Relaxed crystal structures

Cd2GeSiAs4 (I-4), relaxed in HSE06+D3:
{"group": "I-4", "cell": {"a": 5.872, "c": 10.951}, "sites": [["Cd", "2a", 0, 0, 0], ["Cd", "2c", 0, 0.5, 0.25], ["Ge", "2b", 0, 0, 0.5], ["Si", "2d", 0, 0.5, 0.75], ["As", "8g", 0.2158, 0.2556, 0.6278]]}

Cd2GeSiP4 (I-4), relaxed in HSE06+D3:
{"group": "I-4", "cell": {"a": 5.66, "c": 10.508}, "sites": [["Cd", "2a", 0, 0, 0], ["Cd", "2c", 0, 0.5, 0.25], ["Ge", "2b", 0, 0, 0.5], ["Si", "2d", 0, 0.5, 0.75], ["P", "8g", 0.2107, 0.2558, 0.6279]]}

CdGa2SnP4 (I-4), relaxed in HSE06+D3:
{"group": "I-4", "cell": {"a": 5.605, "c": 11.152}, "sites": [["Cd", "2a", 0, 0, 0], ["Ga", "2c", 0, 0.5, 0.25], ["Ga", "2b", 0, 0, 0.5], ["Sn", "2d", 0, 0.5, 0.75], ["P", "8g", 0.2477, 0.2261, 0.6248]]}

CdZnGe2P4 (I-4), relaxed in HSE06+D3:
{"group": "I-4", "cell": {"a": 5.543, "c": 10.672}, "sites": [["Cd", "2a", 0, 0, 0], ["Zn", "2c", 0, 0.5, 0.25], ["Ge", "2b", 0, 0, 0.5], ["Ge", "2d", 0, 0.5, 0.75], ["P", "8g", 0.2302, 0.2386, 0.6301]]}

CdInGaSnP4 (I-4), relaxed in HSE06+D3:
{"group": "I-4", "cell": {"a": 5.743, "c": 11.259}, "sites": [["Cd", "2a", 0, 0, 0], ["In", "2c", 0, 0.5, 0.25], ["Ga", "2b", 0, 0, 0.5], ["Sn", "2d", 0, 0.5, 0.75], ["P", "8g", 0.2338, 0.2392, 0.6196]]}

CdGa2SnP4 (I-42m), relaxed in HSE06+D3:
{"group": "I-42m", "cell": {"a": 5.598, "c": 11.21}, "sites": [["Cd", "2a", 0, 0, 0], ["Ga", "4d", 0, 0.5, 0.25], ["Sn", "2b", 0, 0, 0.5], ["P", "8i", 0.2477, 0.2477, 0.3651]]}

CdGa2SnP4 (Pc), relaxed in HSE06+D3:
{"group": "Pn", "cell": {"a": 7.897, "b": 6.828, "c": 6.505, "beta": 89.99}, "sites": [["Cd", "2a", 0.125, 0.8372, 0], ["Sn", "2a", 0.3771, 0.3376, -0.0035], ["Ga", "2a", 0.6257, 0.824, -0.0038], ["Ga", "2a", 0.8744, 0.3348, -0.0038], ["P", "2a", 0.1359, 0.8474, 0.3879], ["P", "2a", 0.6156, 0.8179, 0.3577], ["P", "2a", 0.3645, 0.342, 0.3797], ["P", "2a", 0.8865, 0.3249, 0.3575]]}
